Relaxed structures from a DFT study of Pd on W's site at the 1/2⟨111⟩ edge dislocation in W (Im-3m)

They can include metastable forms and reference structures, such as a clean host or a free molecule. Learned potentials proposed many of the starting structures, and made any amorphous part.

The defect in the dipole's cell (PdW608), relaxed in PBEsol with the first 428 atoms held:
609
Lattice="39.8148 0 0 0.4843 31.2347 -2.5757 0 0 7.7272" pbc="T T T"
W 0.711 15.689 -1.291
W 3.355 15.82 -1.294
W 16.659 15.759 -1.286
W 6.01 15.929 -1.294
W 14.012 15.882 -1.284
W 8.679 15.984 -1.291
W 11.351 15.967 -1.287
W 0.592 20.234 -1.29
W 3.272 20.339 -1.292
W 16.762 20.297 -1.286
W 5.967 20.417 -1.292
W 11.377 20.444 -1.288
W 14.076 20.389 -1.286
W 8.672 20.455 -1.29
W 0.388 24.712 -1.285
W 3.152 24.807 -1.289
W 16.925 24.777 -1.291
W 5.909 24.88 -1.291
W 8.663 24.918 -1.29
W 11.415 24.911 -1.289
W 14.168 24.861 -1.289
W 37.164 28.962 -1.287
W 40.011 29.091 -1.287
W 3.028 29.21 -1.289
W 17.08 29.177 -1.29
W 5.849 29.31 -1.29
W 14.257 29.289 -1.29
W 8.653 29.368 -1.291
W 11.45 29.361 -1.29
W 5.374 9.097 -0.057
W 7.901 9.272 -0.063
W 0.574 0.068 -0.001
W 17.627 0.074 -0.002
W 3.426 0.197 -0.001
W 14.772 0.211 -0.003
W 6.273 0.311 -0.003
W 11.928 0.324 0
W 9.102 0.365 -0.002
W 26.237 4.12 -0.001
W 29.012 4.095 0
W 31.789 4.123 0.001
W 23.455 4.192 0
W 34.573 4.195 0
W 20.657 4.295 0.002
W 37.372 4.295 -0.003
W 0.37 4.408 -0.006
W 17.84 4.415 0.005
W 3.21 4.536 -0.01
W 14.991 4.553 0.006
W 6.105 4.687 -0.01
W 12.079 4.715 -0.001
W 9.093 4.819 0
W 23.569 8.638 -0.002
W 26.292 8.576 -0.002
W 29.019 8.553 -0.001
W 31.748 8.574 0.001
W 34.474 8.634 0.002
W 20.855 8.729 0.001
W 37.193 8.722 -0.002
W 18.154 8.838 0.008
W 39.901 8.827 -0.008
W 2.76 8.949 -0.023
W 15.489 8.968 0.026
W 10.375 9.293 0.041
W 37.052 13.234 0.002
W 21.007 13.252 -0.003
W 18.364 13.384 -0.001
W 39.701 13.363 0
W 2.523 13.502 -0.004
W 15.731 13.528 0.002
W 5.157 13.643 -0.005
W 7.801 13.742 -0.004
W 13.098 13.666 0.002
W 10.452 13.753 0
W 39.592 17.923 -0.003
W 2.43 18.047 -0.005
W 5.097 18.148 -0.005
W 15.82 18.071 0.002
W 7.779 18.21 -0.003
W 10.468 18.217 0
W 13.151 18.166 0.002
W 39.41 22.452 0.003
W 2.308 22.552 -0.002
W 5.031 22.632 -0.004
W 15.933 22.578 -0.001
W 7.758 22.681 -0.003
W 10.486 22.687 -0.001
W 13.212 22.651 0
W 39.164 26.873 0.003
W 2.158 26.983 0
W 16.072 27.02 -0.002
W 4.952 27.076 -0.002
W 7.733 27.134 -0.003
W 10.508 27.145 -0.002
W 13.285 27.104 -0.001
W 21.919 31.124 0
W 36.119 31.087 -0.002
W 38.972 31.217 -0.001
W 12.895 9.13 0.063
W 7.845 6.914 1.249
W 25.276 1.925 1.288
W 28.078 1.872 1.288
W 30.875 1.887 1.288
W 22.458 2.027 1.288
W 33.685 1.962 1.288
W 36.509 2.071 1.286
W 19.623 2.152 1.289
W 39.346 2.193 1.285
W 2.385 2.325 1.284
W 16.77 2.29 1.288
W 13.895 2.44 1.286
W 5.261 2.468 1.286
W 8.141 2.579 1.282
W 11.014 2.568 1.288
W 28.098 6.325 1.287
W 30.85 6.332 1.288
W 22.591 6.436 1.289
W 25.346 6.362 1.287
W 33.605 6.383 1.288
W 19.829 6.534 1.292
W 36.365 6.465 1.286
W 17.058 6.646 1.3
W 39.13 6.564 1.281
W 2.091 6.674 1.271
W 4.908 6.789 1.259
W 14.248 6.765 1.31
W 11.331 6.902 1.325
W 25.418 10.831 1.284
W 28.12 10.79 1.286
W 30.826 10.796 1.288
W 33.528 10.847 1.29
W 22.728 10.913 1.284
W 36.219 10.936 1.29
W 20.054 11.022 1.287
W 38.894 11.047 1.287
W 17.401 11.149 1.293
W 1.731 11.175 1.279
W 4.355 11.326 1.27
W 14.775 11.3 1.302
W 6.958 11.479 1.267
W 9.565 11.543 1.288
W 12.173 11.461 1.306
W 38.766 15.598 1.287
W 1.592 15.734 1.284
W 17.539 15.714 1.289
W 14.896 15.844 1.292
W 4.239 15.86 1.281
W 12.24 15.945 1.29
W 6.899 15.955 1.283
W 9.57 15.986 1.287
W 1.483 20.271 1.284
W 4.169 20.369 1.283
W 6.868 20.435 1.285
W 12.278 20.431 1.289
W 14.973 20.361 1.29
W 9.574 20.457 1.287
W 1.309 24.746 1.289
W 4.072 24.835 1.286
W 15.086 24.836 1.286
W 6.828 24.898 1.285
W 9.58 24.921 1.286
W 12.332 24.899 1.287
W 38.115 29.006 1.289
W 1.141 29.131 1.288
W 18.025 29.135 1.285
W 3.97 29.246 1.286
W 6.786 29.336 1.285
W 12.383 29.343 1.285
W 15.196 29.255 1.286
W 9.586 29.374 1.285
W 3.644 8.994 2.544
W 6.228 9.16 2.504
W 8.746 9.3 2.54
W 18.579 0.028 2.575
W 1.525 0.112 2.575
W 4.377 0.238 2.574
W 15.724 0.166 2.573
W 7.218 0.338 2.571
W 12.874 0.291 2.574
W 10.042 0.362 2.574
W 27.163 4.106 2.575
W 29.937 4.099 2.576
W 32.716 4.143 2.576
W 24.384 4.164 2.575
W 35.505 4.226 2.575
W 21.591 4.258 2.577
W 38.308 4.331 2.572
W 1.313 4.449 2.568
W 18.781 4.373 2.579
W 15.946 4.505 2.583
W 4.167 4.583 2.566
W 7.089 4.737 2.574
W 13.058 4.661 2.581
W 10.076 4.81 2.566
W 24.476 8.614 2.573
W 27.2 8.563 2.574
W 29.928 8.555 2.576
W 32.656 8.59 2.577
W 21.758 8.696 2.575
W 35.381 8.661 2.577
W 19.052 8.8 2.581
W 38.098 8.755 2.572
W 0.982 8.865 2.564
W 16.375 8.921 2.593
W 13.754 9.07 2.625
W 11.222 9.255 2.642
W 35.28 13.158 2.579
W 19.244 13.339 2.574
W 37.936 13.276 2.577
W 0.766 13.408 2.574
W 16.608 13.479 2.577
W 3.401 13.55 2.571
W 13.976 13.623 2.578
W 6.037 13.683 2.571
W 11.336 13.732 2.577
W 8.685 13.758 2.573
W 0.66 17.966 2.572
W 16.705 18.033 2.577
W 3.317 18.084 2.57
W 14.043 18.138 2.578
W 5.99 18.174 2.571
W 8.675 18.219 2.573
W 11.364 18.205 2.576
W 0.498 22.487 2.577
W 16.838 22.548 2.574
W 3.215 22.581 2.572
W 14.12 22.63 2.576
W 5.939 22.653 2.572
W 8.667 22.688 2.573
W 11.395 22.68 2.575
W 40.102 26.911 2.577
W 3.09 27.016 2.574
W 17.005 26.986 2.572
W 5.88 27.1 2.573
W 8.658 27.144 2.573
W 11.433 27.137 2.574
W 14.212 27.08 2.574
W 34.218 31.004 2.575
W 37.07 31.13 2.574
W 20.015 31.216 2.575
W 3.022 6.712 3.841
W 5.87 6.835 3.829
W 5.223 11.382 3.842
W 7.826 11.514 3.846
W 26.212 1.9 3.864
W 29.01 1.869 3.864
W 31.81 1.906 3.864
W 23.399 1.989 3.863
W 34.625 1.996 3.863
W 20.57 2.109 3.864
W 37.454 2.111 3.861
W 0.48 2.236 3.86
W 17.724 2.243 3.864
W 3.342 2.372 3.86
W 14.856 2.39 3.862
W 6.223 2.512 3.862
W 11.973 2.532 3.86
W 9.099 2.584 3.859
W 26.263 6.345 3.862
W 29.015 6.322 3.863
W 31.768 6.345 3.864
W 23.51 6.408 3.863
W 34.524 6.407 3.863
W 20.75 6.499 3.866
W 37.286 6.497 3.86
W 0.238 6.599 3.854
W 17.984 6.607 3.872
W 15.193 6.724 3.884
W 8.96 6.919 3.85
W 12.319 6.864 3.899
W 26.318 10.813 3.861
W 29.022 10.786 3.862
W 31.728 10.808 3.864
W 23.624 10.882 3.859
W 34.427 10.874 3.866
W 20.943 10.983 3.861
W 37.113 10.971 3.865
W 18.283 11.105 3.866
W 39.78 11.088 3.86
W 2.609 11.222 3.852
W 15.648 11.246 3.874
W 13.041 11.413 3.883
W 10.437 11.53 3.874
W 39.646 15.643 3.862
W 18.419 15.668 3.863
W 2.473 15.778 3.858
W 15.778 15.802 3.867
W 5.124 15.897 3.857
W 13.127 15.916 3.867
W 7.788 15.974 3.86
W 10.46 15.981 3.864
W 39.518 20.195 3.863
W 2.377 20.306 3.859
W 15.868 20.331 3.865
W 5.068 20.395 3.859
W 7.77 20.447 3.861
W 13.178 20.412 3.865
W 10.476 20.453 3.863
W 39.28 24.678 3.868
W 2.231 24.778 3.863
W 16.005 24.808 3.861
W 4.99 24.859 3.861
W 7.746 24.911 3.861
W 10.498 24.919 3.862
W 13.25 24.882 3.862
W 39.063 29.049 3.864
W 18.971 29.092 3.86
W 2.086 29.171 3.863
W 16.137 29.217 3.861
W 4.91 29.28 3.861
W 13.319 29.319 3.861
W 7.72 29.356 3.861
W 10.518 29.371 3.861
W 16.676 0.12 5.149
W 5.325 0.277 5.149
W 13.822 0.253 5.149
W 8.161 0.356 5.148
W 36.438 4.259 5.149
W 39.246 4.369 5.146
W 2.259 4.491 5.142
W 5.133 4.634 5.141
W 11.078 4.768 5.137
W 25.384 8.593 5.149
W 39.001 8.79 5.146
W 1.873 8.905 5.135
W 4.513 9.043 5.108
W 7.064 9.223 5.073
W 20.125 13.295 5.148
W 1.645 13.455 5.149
W 4.278 13.598 5.146
W 6.918 13.717 5.147
W 38.711 17.879 5.149
W 1.544 18.008 5.147
W 4.206 18.118 5.146
W 6.884 18.195 5.147
W 4.122 22.608 5.147
W 6.848 22.669 5.148
W 17.939 26.949 5.147
W 6.806 27.119 5.148
W 9.583 27.148 5.149
W 15.141 27.052 5.149
W 39.438 0.025 5.15
W 2.475 0.155 5.151
W 10.984 0.347 5.151
W 25.311 4.14 5.151
W 28.088 4.098 5.151
W 30.863 4.108 5.152
W 22.524 4.224 5.152
W 33.644 4.167 5.151
W 19.72 4.334 5.154
W 16.896 4.459 5.158
W 14.028 4.606 5.156
W 8.095 4.783 5.159
W 28.11 8.556 5.15
W 30.838 8.562 5.152
W 33.565 8.611 5.153
W 22.663 8.666 5.15
W 36.287 8.69 5.151
W 19.952 8.763 5.154
W 17.263 8.878 5.163
W 14.616 9.017 5.187
W 12.057 9.2 5.225
W 9.556 9.3 5.156
W 36.167 13.195 5.154
W 38.819 13.319 5.152
W 17.486 13.431 5.151
W 14.854 13.577 5.154
W 12.218 13.703 5.154
W 9.568 13.762 5.15
W 17.589 17.992 5.153
W 14.932 18.106 5.154
W 9.572 18.221 5.15
W 12.259 18.189 5.153
W 1.403 22.52 5.151
W 15.027 22.606 5.151
W 9.577 22.69 5.15
W 12.304 22.668 5.151
W 38.225 26.834 5.155
W 1.223 26.947 5.152
W 4.022 27.047 5.15
W 12.358 27.123 5.15
W 35.168 31.045 5.15
W 20.968 31.17 5.151
W 38.021 31.173 5.15
W 27.145 1.883 6.44
W 29.943 1.875 6.44
W 32.746 1.932 6.439
W 24.338 1.955 6.439
W 35.567 2.032 6.438
W 21.515 2.067 6.44
W 18.675 2.197 6.44
W 38.399 2.151 6.436
W 1.431 2.28 6.436
W 15.814 2.339 6.439
W 4.301 2.42 6.437
W 12.933 2.49 6.436
W 7.182 2.55 6.436
W 10.057 2.582 6.439
W 27.181 6.332 6.438
W 29.933 6.325 6.439
W 24.428 6.383 6.439
W 32.686 6.362 6.44
W 35.444 6.435 6.438
W 21.671 6.467 6.441
W 38.208 6.53 6.435
W 1.163 6.636 6.426
W 18.907 6.569 6.446
W 3.961 6.749 6.413
W 6.849 6.882 6.393
W 27.219 10.799 6.437
W 29.924 10.788 6.439
W 32.629 10.825 6.441
W 21.835 10.947 6.436
W 24.52 10.855 6.435
W 35.324 10.903 6.442
W 38.005 11.008 6.439
W 0.849 11.131 6.433
W 19.167 11.063 6.44
W 16.523 11.196 6.447
W 3.483 11.273 6.424
W 6.089 11.435 6.417
W 8.694 11.537 6.429
W 37.886 15.553 6.44
W 16.128 6.685 6.456
W 13.293 6.811 6.466
W 10.273 6.922 6.451
W 13.906 11.357 6.457
W 11.304 11.501 6.455
W 27.272 19.724 -1.292
W 29.872 19.727 -1.281
W 32.484 19.832 -1.261
W 24.673 19.874 -1.321
W 22.064 20.042 -1.302
W 35.098 19.982 -1.272
W 37.74 20.113 -1.283
W 19.423 20.18 -1.293
W 28.635 24.276 -1.264
W 25.318 24.405 -1.335
W 34.645 24.496 -1.26
W 22.474 24.559 -1.311
W 37.434 24.604 -1.276
W 19.689 24.677 -1.299
W 28.55 28.65 -1.285
W 25.682 28.732 -1.291
W 31.424 28.703 -1.285
W 34.305 28.832 -1.285
W 22.794 28.896 -1.29
W 19.925 29.045 -1.291
W 31.781 24.39 -1.234
W 26.513 22.021 -0.142
W 29.025 13.024 0
W 23.664 13.136 -0.006
W 26.338 13.053 -0.004
W 31.713 13.051 0.003
W 34.389 13.128 0.004
W 26.369 17.524 -0.004
W 29.025 17.488 0
W 31.669 17.542 0.005
W 23.736 17.661 -0.009
W 34.309 17.657 0.007
W 21.106 17.808 -0.005
W 36.945 17.792 0.002
W 18.47 17.947 0
W 28.985 21.948 0.044
W 23.964 22.217 -0.05
W 34.059 22.211 0.041
W 36.714 22.338 0.016
W 21.325 22.364 -0.019
W 18.643 22.482 -0.006
W 27.567 26.426 0
W 30.542 26.474 0.005
W 24.595 26.617 -0.01
W 33.486 26.625 0.015
W 21.712 26.782 -0.011
W 36.344 26.753 0.01
W 18.879 26.911 -0.005
W 27.613 30.888 0
W 30.435 30.887 0.003
W 24.779 30.982 -0.003
W 33.272 30.97 0.002
W 31.485 22.048 0.093
W 26.317 24.349 1.243
W 25.467 15.322 1.282
W 28.135 15.259 1.286
W 30.808 15.274 1.291
W 22.816 15.437 1.282
W 33.47 15.354 1.293
W 36.121 15.469 1.291
W 20.176 15.573 1.285
W 28.145 19.701 1.282
W 25.54 19.821 1.258
W 30.749 19.753 1.316
W 33.352 19.879 1.313
W 22.939 19.989 1.268
W 35.975 20.027 1.299
W 20.308 20.138 1.28
W 38.626 20.155 1.29
W 17.651 20.26 1.288
W 29.77 24.308 1.339
W 32.751 24.423 1.326
W 23.419 24.515 1.259
W 35.58 24.531 1.311
W 20.616 24.638 1.273
W 38.359 24.641 1.296
W 17.847 24.746 1.283
W 29.504 28.649 1.295
W 26.639 28.69 1.285
W 32.382 28.742 1.289
W 23.758 28.839 1.287
W 35.262 28.877 1.291
W 20.879 28.998 1.285
W 27.332 21.961 2.474
W 24.825 22.158 2.505
W 22.212 22.32 2.549
W 27.234 13.038 2.572
W 29.922 13.026 2.576
W 24.554 13.103 2.57
W 32.607 13.072 2.579
W 21.891 13.21 2.571
W 27.254 17.508 2.572
W 29.91 17.483 2.576
W 24.617 17.616 2.57
W 32.55 17.577 2.584
W 35.188 17.701 2.582
W 21.984 17.758 2.568
W 37.826 17.836 2.576
W 19.35 17.903 2.575
W 32.326 22.112 2.647
W 34.936 22.254 2.607
W 19.54 22.446 2.566
W 37.607 22.376 2.586
W 28.548 26.404 2.585
W 25.583 26.544 2.57
W 31.541 26.528 2.586
W 22.663 26.733 2.564
W 34.444 26.67 2.59
W 37.287 26.794 2.583
W 19.819 26.871 2.568
W 25.728 30.942 2.573
W 28.555 30.875 2.577
W 31.378 30.908 2.579
W 22.878 31.071 2.574
W 29.799 21.956 2.702
W 23.808 19.932 3.839
W 24.361 24.477 3.825
W 21.543 24.599 3.845
W 26.355 15.294 3.858
W 29.025 15.258 3.864
W 31.697 15.295 3.868
W 23.698 15.395 3.855
W 34.355 15.39 3.868
W 21.055 15.527 3.859
W 37.002 15.512 3.866
W 29.02 19.688 3.861
W 26.42 19.785 3.854
W 31.618 19.788 3.899
W 34.223 19.933 3.883
W 21.188 20.092 3.852
W 36.858 20.07 3.872
W 18.54 20.221 3.861
W 27.355 24.263 3.85
W 30.834 24.342 3.921
W 33.71 24.463 3.896
W 36.511 24.568 3.88
W 18.769 24.712 3.856
W 27.594 28.662 3.861
W 30.463 28.667 3.87
W 24.718 28.785 3.862
W 33.345 28.786 3.866
W 21.835 28.948 3.861
W 36.217 28.921 3.866
W 25.646 22.113 5.045
W 28.129 13.026 5.15
W 25.446 13.077 5.146
W 22.776 13.17 5.146
W 25.492 17.569 5.143
W 22.859 17.708 5.143
W 20.229 17.857 5.149
Pd 28.148 21.913 5.117
W 23.088 22.271 5.114
W 20.436 22.406 5.138
W 17.741 22.516 5.147
W 23.627 26.679 5.141
W 20.763 26.827 5.143
W 26.672 30.911 5.149
W 30.818 13.036 5.153
W 33.499 13.098 5.155
W 28.138 17.485 5.15
W 30.792 17.509 5.158
W 33.431 17.614 5.159
W 36.067 17.747 5.155
W 33.185 22.166 5.206
W 35.82 22.298 5.174
W 38.506 22.413 5.158
W 29.547 26.425 5.151
W 26.569 26.477 5.151
W 32.518 26.579 5.169
W 35.396 26.712 5.163
W 29.493 30.877 5.154
W 32.324 30.936 5.154
W 23.83 31.025 5.15
W 30.652 22.02 5.263
W 27.246 15.274 6.436
W 29.917 15.261 6.442
W 32.584 15.323 6.446
W 24.581 15.355 6.432
W 35.239 15.429 6.443
W 21.935 15.482 6.434
W 19.297 15.62 6.438
